Relaxed structures: Fd-3m Y2Ti2O7(110) on F-43m CdS(110)

1 cell of Y2Ti2O7(110) on 3 of CdS(110), with [1-10] along [1-1-2]; the film is strained by +0.7% and +0.7% in the plane and −0.4% along its normal. The learned potential PET-MAD placed the film on the substrate, for up to three pairs of terminations. DFT then relaxed up to 6 Å on each side of the interface, with the rest of the substrate held and the rest of the film rigid, and the same atoms of each slab alone.

The strained slab of Fd-3m Y2Ti2O7(110) alone (84 O, 24 Ti and 24 Y atoms), relaxed in r2SCAN+rVV10:
132
Lattice="4.1451 5.862 0 -8.2902 5.862 0 0 0 35.84" pbc="T T F"
O -2.033 2.454 7.09
O 0.327 5.781 7.092
Y 0.359 3.276 7.409
Ti 2.026 6.485 7.427
O -0.055 0.919 7.632
O 2.439 4.438 7.631
O -6.449 8.081 8.77
O -3.08 5.697 8.965
O -0.758 8.451 9.037
O -3.438 10.35 9.044
Y -2.895 3.35 9.056
O -0.698 4.012 9.082
Y -0.806 6.304 9.058
Ti -7.305 6.378 9.119
O 1.585 6.795 9.147
Ti -5.125 9.455 9.12
O -5.813 5.847 10.337
O -4.128 8.225 10.334
O -0.009 1.044 10.548
O 2.333 4.353 10.548
Ti -3.895 6.275 10.518
Y -1.995 9.33 10.533
Y 0.037 3.491 11.023
Ti 2.153 6.393 10.989
O -3.785 4.415 11.149
O -2.106 6.788 11.149
O -2.11 2.402 11.184
O 0.35 5.88 11.184
O -2.919 9.98 12.523
O 1.226 2.653 12.638
Ti -3.038 3.459 12.617
O -1.266 4.414 12.624
O 2.904 5.862 12.588
Y -6.954 6.319 12.59
Ti -0.956 6.402 12.617
O -4.657 6.815 12.582
O -0.469 8.247 12.65
Y -4.958 9.147 12.591
O -2.123 2.425 14.052
O -3.826 4.424 14.051
O 0.324 5.889 14.05
O -2.125 6.82 14.054
Y 0.134 3.425 14.37
Ti -4.009 6.354 14.372
Ti 2.208 6.356 14.37
Y -1.938 9.286 14.372
O -0.053 0.961 14.69
O 2.393 4.424 14.691
O -5.893 5.89 14.692
O -4.195 8.285 14.693
O 1.548 2.423 16.147
Y -2.974 3.423 16.146
O -0.909 4.161 16.146
O -3.351 5.89 16.146
Ti -7.119 6.356 16.146
Y -0.9 6.354 16.146
O 1.55 6.817 16.146
O -0.894 8.549 16.146
Ti -5.047 9.287 16.146
O -3.354 10.29 16.144
O -0.052 0.958 17.603
O 2.392 4.424 17.6
O -5.893 5.889 17.6
O -4.195 8.287 17.601
Y 0.134 3.424 17.921
Ti -4.01 6.356 17.919
Ti 2.209 6.354 17.922
Y -1.939 9.287 17.92
O -2.122 2.423 18.243
O -3.825 4.424 18.241
O 0.325 5.89 18.242
O -2.126 6.823 18.24
O 1.179 2.687 19.695
Ti -2.975 3.425 19.695
O -1.282 4.427 19.694
O 2.867 5.89 19.695
Y -7.118 6.354 19.696
Ti -0.901 6.356 19.695
O -4.667 6.817 19.695
O -0.524 8.285 19.697
Y -5.047 9.285 19.696
O -2.982 10.023 19.696
O -3.826 4.424 21.15
O 0.324 5.889 21.149
O -2.123 2.425 21.151
O -2.125 6.82 21.152
Y 0.134 3.425 21.469
Ti -4.009 6.354 21.471
Ti 2.208 6.356 21.469
Y -1.938 9.286 21.471
O -0.053 0.961 21.789
O 2.393 4.424 21.79
O -5.893 5.89 21.791
O -4.195 8.285 21.792
O 1.609 2.383 23.19
Y -2.889 3.295 23.248
Ti -7.175 6.41 23.227
O -0.847 8.514 23.204
Ti -5.111 9.327 23.227
O -3.335 10.275 23.214
O -0.843 4.115 23.327
O -3.307 5.855 23.255
Y -0.739 6.319 23.253
O 1.558 6.819 23.263
O -0.032 0.919 24.696
O 2.435 4.415 24.695
O -5.863 5.879 24.657
O -4.181 8.261 24.656
Ti -4.064 6.394 24.846
Y -2.039 9.356 24.815
Y 0.066 3.477 25.333
O -3.881 4.351 25.3
Ti 2.318 6.277 25.336
O -2.08 6.905 25.299
O -2.052 2.356 25.534
O 0.41 5.85 25.525
Ti -3.058 3.594 26.734
Ti -1.093 6.385 26.735
O -4.631 6.795 26.698
O 1.311 2.591 26.816
O -1.372 4.495 26.822
Y -7.027 6.308 26.787
Y -4.972 9.215 26.792
O -2.773 9.874 26.758
O 3.132 5.704 26.886
O -0.233 8.085 27.084
O -3.772 4.442 28.232
O -2.129 6.774 28.232
Ti -4.188 6.483 28.412
Y -1.732 9.153 28.434
O -5.894 5.773 28.756
O -4.099 8.322 28.76
